Relaxed point defects in Bi2SO6 (C2/c)

Each is one defect in a periodic cell, named by the atoms that it adds and removes. Nearby atoms may have rearranged, and its site needn't be the most stable one. Unless it was free, the lattice is the bulk crystal's, which may come from another functional.

Ca in place of one Bi atom (Bi19CaO60S10, charge -1), relaxed in r2SCAN:
90
Lattice="-7.1134 6.3441 -0.0116 -4.7527 -6.3441 -7.8548 -2.3607 -8.4588 7.8432" pbc="T T T"
O -4.918 -5.329 -7.032
O -8.619 -2.132 -6.918
O -6.48 -3.704 -6.197
S -5.259 -4.461 -5.887
O -11.241 -1.516 -5.647
O -9.176 -4.13 -4.912
O -9.186 0.086 -4.849
O -5.512 -5.313 -4.704
O -12.698 -3.186 -4.73
Bi -8.151 -2.117 -4.656
Bi -8.117 -6.366 -4.595
Bi -10.854 -4.203 -3.283
Bi -3.74 -2.086 -3.274
Bi -10.839 0.024 -3.291
O -6.282 -7.375 -3.159
O -6.312 1.063 -3.16
O -6.261 -3.155 -3.15
O -9.806 -6.438 -2.987
O -2.712 -4.306 -2.959
O -9.808 -2.23 -2.993
O -7.698 -9.08 -2.256
O -7.715 -4.828 -2.242
O -7.732 -0.63 -2.239
O -7.731 3.645 -2.204
S -6.514 -12.479 -1.957
S -6.514 -8.247 -1.989
S -6.519 -4.011 -1.976
S -6.552 0.212 -1.974
O -5.304 -9.052 -1.729
O -12.44 -6.968 -1.703
O -5.324 -4.832 -1.691
O -5.342 -0.584 -1.695
O -10.327 -8.551 -1.038
O -10.37 -4.347 -0.984
O -10.321 -0.091 -0.952
O -3.232 -2.182 -0.947
O -6.744 -11.612 -0.783
O -6.764 -7.395 -0.807
O -6.768 -3.145 -0.8
O -6.824 1.083 -0.814
Bi -9.352 -6.359 -0.655
Bi -2.175 -4.182 -0.656
Bi -9.287 -2.082 -0.68
Bi -2.186 0.04 -0.662
Bi -9.345 -10.506 -0.649
Ca -12.175 -8.473 0.604
Bi -4.907 -6.375 0.637
Bi -12.037 -4.272 0.638
Bi -4.906 2.122 0.637
Bi -4.926 -2.126 0.66
O -7.501 -9.528 0.764
O -7.469 -5.31 0.765
O -7.489 -1.07 0.77
O -7.466 3.163 0.773
O -11.019 -6.234 0.942
O -3.856 -8.346 0.957
O -3.878 -4.112 0.961
O -3.854 0.104 0.958
O -8.92 -7.845 1.694
O -8.905 -3.627 1.68
O -1.771 -1.488 1.706
O -8.908 0.631 1.681
S -7.719 -8.672 1.947
S -7.704 -4.447 1.939
S -7.725 -0.21 1.952
S -7.693 4.025 1.954
O -6.515 -7.861 2.197
O -6.507 -3.625 2.195
O -6.517 0.585 2.223
O -6.47 -12.04 2.256
O -4.426 -10.448 2.964
O -4.418 -6.244 2.95
O -4.395 -2.009 2.959
O -7.956 -9.534 3.12
O -7.944 -5.306 3.117
O -7.995 -1.076 3.115
Bi -10.505 -6.428 3.212
Bi -3.371 -4.26 3.271
Bi -10.475 -2.151 3.251
Bi -6.116 -6.311 4.569
Bi -6.103 -2.078 4.602
O -1.517 -5.277 4.719
O -8.641 -3.16 4.694
O -5.082 -4.333 4.847
O -5.042 -8.566 4.904
O -2.969 -6.941 5.639
S -8.877 -4.015 5.879
O -7.687 -4.862 6.112
O -5.612 -6.467 6.851
O -9.068 -3.152 7.052

Ca in place of one Bi atom (Bi19CaO60S10, charge +1), loosely relaxed in r2SCAN:
90
Lattice="-7.1134 6.3441 -0.0116 -4.7527 -6.3441 -7.8548 -2.3607 -8.4588 7.8432" pbc="T T T"
O -5.107 -5.281 -7.055
O -6.567 -3.576 -6.217
S -5.392 -4.406 -5.892
O -11.227 -1.459 -5.705
O -9.194 -3.993 -4.951
O -9.243 0.147 -4.803
O -5.681 -5.257 -4.72
O -12.576 -3.166 -4.697
Bi -8.156 -6.405 -4.557
Bi -8.162 -1.998 -4.521
Bi -3.786 -6.244 -3.26
Bi -10.828 -4.142 -3.334
Bi -3.762 -2.08 -3.301
O -6.431 -7.397 -3.189
O -6.489 -3.115 -3.196
O -6.246 1.079 -3.132
O -9.817 -6.546 -2.991
O -9.772 -2.174 -2.952
O -2.758 -4.273 -2.942
O -7.764 -9.108 -2.188
O -7.814 -4.871 -2.242
O -7.718 -0.577 -2.232
O -7.74 3.646 -2.224
S -6.583 -8.238 -1.977
S -13.499 -6.19 -1.965
S -6.648 -3.989 -2.007
S -6.487 0.201 -1.978
O -5.346 -9.007 -1.761
O -5.405 -4.739 -1.783
O -5.316 -0.656 -1.734
O -12.365 -7.076 -1.65
O -3.217 -2.222 -0.968
O -10.378 -0.049 -0.977
O -10.314 -4.265 -0.913
O -6.603 -11.643 -0.781
Bi -9.064 -10.794 -0.766
O -6.806 -7.358 -0.817
O -6.892 -3.136 -0.829
O -6.701 1.04 -0.771
Bi -2.175 -0.045 -0.678
Bi -9.264 2.165 -0.706
Bi -9.339 -6.215 -0.579
Bi -9.305 -2.029 -0.646
O -10.511 -9.098 -0.532
O -10.823 -10.138 0.551
Bi -4.915 -2.179 0.606
Bi -4.936 2.003 0.584
Bi -4.924 -10.527 0.689
Ca -12.365 -8.316 0.677
Bi -4.932 -6.378 0.651
O -7.583 -5.266 0.731
O -7.512 -9.509 0.76
O -7.359 -1.087 0.795
O -7.426 3.126 0.793
O -3.925 0.042 0.879
O -3.873 -8.314 0.968
O -11.014 -6.154 0.987
O -3.83 -4.159 0.964
O -8.91 -7.792 1.708
O -8.917 -3.555 1.733
O -1.775 -1.555 1.727
O -8.837 0.507 1.786
S -7.738 -8.654 1.943
S -7.648 4.022 1.947
S -7.757 -4.434 1.952
S -7.586 -0.235 1.971
O -6.546 -12.063 2.241
O -6.511 -7.869 2.208
O -6.511 -3.676 2.191
O -6.423 0.647 2.196
O -4.394 -6.258 2.926
O -4.455 -2.053 2.917
O -4.436 -10.429 2.983
O -7.991 -9.52 3.117
O -7.988 -5.323 3.098
Bi -10.492 -6.411 3.225
Bi -3.315 -4.327 3.228
O -7.72 -1.121 3.162
Bi -10.462 -2.148 3.278
Bi -6.116 -6.336 4.548
Bi -6.082 -2.157 4.465
O -8.623 -3.174 4.688
O -8.458 0.998 4.716
O -4.975 -4.416 4.839
O -5.034 -8.561 4.887
O -2.887 -6.926 5.645
S -8.865 -4.034 5.875
O -7.7 -4.908 6.092
O -5.563 -6.499 6.839
O -9.071 -3.174 7.05

Ca in place of one Bi atom (Bi19CaO60S10, charge +3), loosely relaxed in r2SCAN:
90
Lattice="-7.1134 6.3441 -0.0116 -4.7527 -6.3441 -7.8548 -2.3607 -8.4588 7.8432" pbc="T T T"
O -5.183 -5.259 -7.07
O -6.599 -3.53 -6.216
S -5.444 -4.391 -5.891
O -11.233 -1.433 -5.706
O -9.221 -3.949 -4.975
O -9.234 0.163 -4.797
O -5.745 -5.25 -4.728
O -12.554 -3.166 -4.687
Bi -8.135 -6.449 -4.542
Bi -8.176 -1.995 -4.498
Bi -3.792 -6.217 -3.26
Bi -10.835 -4.118 -3.346
Bi -3.777 -2.083 -3.301
O -6.43 -7.406 -3.195
O -6.516 -3.099 -3.209
O -6.241 1.091 -3.137
O -9.796 -6.591 -2.963
O -2.732 -4.267 -2.954
O -9.757 -2.167 -2.938
O -7.713 -0.584 -2.268
O -7.749 -9.131 -2.189
O -7.822 -4.87 -2.247
O -7.721 3.641 -2.223
S -6.576 -8.252 -1.978
S -13.493 -6.19 -1.987
S -6.664 -3.978 -2.016
S -6.489 0.198 -1.99
O -5.33 -9.011 -1.768
O -5.41 -4.711 -1.799
O -5.314 -0.65 -1.741
O -12.359 -7.054 -1.625
O -3.235 -2.233 -0.973
O -10.385 -0.052 -1.001
O -10.308 -4.235 -0.899
O -6.649 -11.639 -0.805
Bi -8.989 -10.872 -0.811
O -6.803 -7.37 -0.821
O -6.913 -3.125 -0.837
O -6.727 1.025 -0.779
Bi -2.177 -0.067 -0.671
Bi -9.257 2.174 -0.697
Bi -9.307 -6.173 -0.584
Bi -9.308 -2.025 -0.64
O -10.503 -9.031 -0.484
O -10.838 -10.033 0.472
Bi -4.947 -6.384 0.647
Bi -4.919 -2.205 0.603
Bi -4.962 1.939 0.614
Bi -4.904 -10.521 0.696
Ca -12.438 -8.235 0.701
O -7.551 -5.261 0.747
O -7.472 -9.534 0.78
O -7.34 -1.106 0.804
O -7.408 3.127 0.799
O -3.931 0.004 0.869
O -3.885 -8.333 0.954
O -10.996 -6.147 1.009
O -3.829 -4.169 0.975
O -8.913 -7.824 1.678
O -8.91 -3.553 1.732
O -1.782 -1.575 1.737
O -8.833 0.478 1.788
S -7.733 -8.666 1.945
S -7.756 -4.434 1.968
S -7.575 -0.251 1.978
S -7.638 4.026 1.951
O -6.575 -12.084 2.239
O -6.518 -7.867 2.226
O -6.51 -3.685 2.239
O -6.416 0.645 2.197
O -4.407 -6.267 2.933
O -4.46 -2.076 2.916
O -4.427 -10.452 2.976
O -8.003 -9.52 3.129
O -8.013 -5.333 3.109
Bi -10.488 -6.391 3.222
Bi -3.299 -4.356 3.21
O -7.699 -1.127 3.178
Bi -10.445 -2.156 3.285
Bi -6.072 -2.176 4.463
Bi -6.108 -6.352 4.553
O -8.615 -3.172 4.686
O -8.426 1.008 4.708
O -5.044 -8.559 4.873
O -4.938 -4.441 4.867
O -2.872 -6.93 5.598
S -8.857 -4.022 5.883
O -7.679 -4.874 6.126
O -5.529 -6.503 6.835
O -9.084 -3.148 7.046

Ca in place of one Bi atom (Bi19CaO60S10, charge +2, atomic moments summing to 0.8 μB), loosely relaxed in r2SCAN:
90
Lattice="-7.1134 6.3441 -0.0116 -4.7527 -6.3441 -7.8548 -2.3607 -8.4588 7.8432" pbc="T T T"
O -5.216 -5.254 -7.067
O -6.614 -3.52 -6.197
S -5.464 -4.387 -5.884
O -11.238 -1.424 -5.703
O -9.205 -3.976 -4.952
O -9.244 0.157 -4.799
O -5.754 -5.246 -4.723
O -12.551 -3.163 -4.692
Bi -8.143 -6.424 -4.546
Bi -8.173 -1.999 -4.453
Bi -10.828 -4.127 -3.344
Bi -3.767 -2.088 -3.319
O -6.468 -7.413 -3.194
Bi -3.799 -6.225 -3.249
O -6.509 -3.105 -3.192
O -6.223 1.082 -3.128
O -9.824 -6.555 -2.995
O -2.753 -4.275 -2.935
O -9.776 -2.16 -2.931
O -7.779 -9.128 -2.172
O -7.825 -4.874 -2.245
O -7.711 -0.567 -2.242
O -7.716 3.657 -2.19
S -6.605 -8.242 -1.969
S -13.5 -6.2 -2.001
S -6.664 -3.986 -2.004
S -6.473 0.2 -1.98
O -5.359 -8.997 -1.755
O -5.416 -4.727 -1.783
O -5.312 -0.669 -1.732
O -12.374 -7.062 -1.624
O -3.227 -2.232 -0.978
O -10.38 -0.036 -0.984
O -10.295 -4.23 -0.897
O -6.666 -11.639 -0.823
Bi -8.955 -10.908 -0.846
O -6.835 -7.354 -0.818
O -6.917 -3.141 -0.825
O -6.689 1.036 -0.768
Bi -2.172 -0.087 -0.68
Bi -9.26 2.168 -0.714
Bi -9.325 -6.151 -0.578
Bi -9.307 -2.019 -0.629
O -10.566 -9.088 -0.425
O -10.907 -10.014 0.51
Bi -4.946 -6.383 0.647
Bi -4.92 -2.207 0.587
Bi -4.944 1.935 0.615
Bi -4.924 -10.501 0.698
Ca -12.473 -8.189 0.743
O -7.583 -5.257 0.74
O -7.496 -9.523 0.766
O -7.328 -1.085 0.793
O -7.389 3.129 0.797
O -3.932 0.012 0.865
O -3.891 -8.33 0.963
O -11.003 -6.14 0.991
O -3.831 -4.181 0.953
O -8.926 -7.82 1.692
O -8.91 -3.542 1.743
O -1.781 -1.583 1.72
O -8.823 0.49 1.786
S -7.737 -8.663 1.938
S -7.634 4.024 1.946
S -7.759 -4.429 1.969
S -7.565 -0.24 1.969
O -6.583 -12.093 2.234
O -6.524 -7.855 2.203
O -6.504 -3.684 2.213
O -6.408 0.655 2.193
O -4.394 -6.258 2.908
O -4.447 -2.07 2.909
O -4.443 -10.431 2.969
O -7.99 -9.518 3.121
O -7.998 -5.321 3.108
Bi -10.484 -6.402 3.228
Bi -3.292 -4.345 3.184
O -7.688 -1.123 3.165
Bi -10.463 -2.159 3.283
Bi -6.062 -2.149 4.412
Bi -6.107 -6.369 4.532
O -8.62 -3.159 4.698
O -8.428 0.987 4.694
O -5.046 -8.566 4.871
O -4.92 -4.459 4.862
O -2.884 -6.936 5.589
S -8.846 -4.01 5.895
O -7.664 -4.865 6.113
O -5.525 -6.507 6.84
O -9.048 -3.139 7.066
